Relaxed structures: Si0.59375Ge0.3125Sn0.09375/Si0.53125Ge0.46875 on Si0.5Ge0.5(001)

Each layer is strained to the substrate's lattice, and an alloy is one quasirandom cell.

Bulk Si0.59375Ge0.3125Sn0.09375, strained in its (001) plane (10 Ge, 19 Si and 3 Sn atoms), relaxed in r2SCAN+rVV10:
32
Lattice="7.8362 0 0 0 7.8362 0 0 0 11.2835" pbc="T T T"
Si 3.927 3.924 0.698
Si 7.831 3.811 0.768
Sn 3.911 7.823 0.793
Si 0.005 0.108 0.855
Ge 1.969 3.923 2.127
Ge 5.87 3.896 2.155
Si 1.852 7.828 2.237
Si 5.981 0.022 2.268
Si 1.91 5.899 3.535
Ge 1.957 1.932 3.582
Si 5.882 1.951 3.603
Si 5.925 5.885 3.557
Si 3.932 1.934 4.928
Si 0.014 5.885 4.931
Ge 3.903 5.911 4.904
Si 7.825 1.951 4.954
Si 0.082 3.921 6.203
Si 3.842 3.883 6.209
Si 3.923 0.045 6.342
Si 7.829 7.832 6.336
Ge 1.95 3.887 7.646
Si 1.965 0.022 7.679
Si 5.868 0.007 7.714
Sn 5.892 3.918 7.687
Ge 2.017 5.886 9.022
Ge 1.909 1.941 9.142
Si 5.806 5.986 9.108
Ge 5.931 1.862 9.229
Ge 3.902 2.035 10.544
Ge 3.924 5.798 10.505
Sn 7.826 5.908 10.617
Si 0.017 1.928 10.659

A superlattice of the two layers (35 Ge, 57 Si and 4 Sn atoms), relaxed in r2SCAN:
96
Lattice="7.8362 0 0 0 7.8362 0 0 0 33.4691" pbc="T T T"
Si 0 3.941 0.733
Si 3.919 3.903 0.747
Sn 3.934 0.014 0.771
Si 7.825 7.808 0.757
Ge 1.949 3.94 2.134
Ge 5.889 3.917 2.151
Si 1.837 7.804 2.175
Si 6.004 7.83 2.24
Ge 1.923 1.914 3.539
Si 1.918 5.911 3.533
Si 5.913 1.942 3.565
Si 5.919 5.887 3.565
Si 3.93 1.922 4.872
Si 0.017 5.89 4.926
Ge 3.902 5.913 4.91
Si 7.823 1.942 4.953
Si 0.084 3.92 6.195
Si 3.842 3.865 6.186
Si 3.924 0.055 6.329
Si 7.829 7.83 6.337
Ge 1.954 3.88 7.638
Si 1.967 0.025 7.673
Si 5.866 0.009 7.709
Sn 5.889 3.913 7.683
Ge 2.018 5.886 9.017
Ge 1.908 1.936 9.144
Si 5.805 5.989 9.107
Ge 5.932 1.854 9.235
Ge 3.9 2.025 10.549
Ge 3.923 5.806 10.506
Sn 7.827 5.915 10.626
Si 0.02 1.921 10.668
Si 3.929 3.925 11.97
Si 7.828 3.807 12.053
Sn 3.899 7.822 12.103
Si 0.014 0.112 12.171
Ge 1.976 3.925 13.396
Ge 5.862 3.893 13.435
Si 5.978 0.027 13.573
Si 1.853 7.834 13.582
Si 1.91 5.864 14.841
Si 5.924 5.875 14.84
Ge 1.972 1.976 14.903
Si 5.867 1.963 14.907
Si 7.816 1.993 16.235
Si 0.001 5.843 16.218
Ge 3.914 5.882 16.196
Si 3.941 1.959 16.284
Ge 0.02 0 17.577
Si 3.9 0.006 17.615
Ge 0.015 3.918 17.636
Si 3.903 3.917 17.603
Si 1.978 0 18.982
Si 1.995 3.919 18.988
Ge 5.838 3.925 19.02
Ge 5.858 7.83 19.009
Si 1.993 1.961 20.324
Si 1.95 5.876 20.324
Si 5.845 1.96 20.389
Si 5.888 5.877 20.4
Ge 0.017 1.987 21.709
Si 3.901 1.958 21.728
Si 0.02 5.851 21.702
Ge 3.898 5.881 21.745
Si 3.886 0.033 23.096
Si 0.032 3.949 23.101
Si 3.887 3.888 23.096
Ge 0.033 7.805 23.101
Si 1.994 0.002 24.477
Ge 5.841 0.002 24.479
Si 1.966 3.919 24.46
Ge 5.871 3.919 24.46
Ge 1.946 1.96 25.853
Ge 5.89 1.962 25.917
Ge 2.009 5.878 25.854
Ge 5.828 5.877 25.918
Si 0.02 1.948 27.262
Ge 3.896 1.966 27.338
Ge 0.019 5.891 27.263
Si 3.896 5.873 27.337
Ge 0.04 3.888 28.637
Ge 0.034 0.034 28.694
Si 3.884 3.949 28.707
Si 3.883 7.809 28.699
Ge 5.886 3.918 30.042
Si 1.985 0.002 30.103
Ge 5.849 0.004 30.089
Si 1.953 3.921 30.068
Si 1.976 1.98 31.425
Si 1.916 5.862 31.425
Si 5.921 5.856 31.441
Si 5.86 1.985 31.452
Ge 3.922 5.764 32.741
Ge 0.002 1.957 32.835
Si 3.915 2.073 32.763
Si 7.833 5.875 32.837
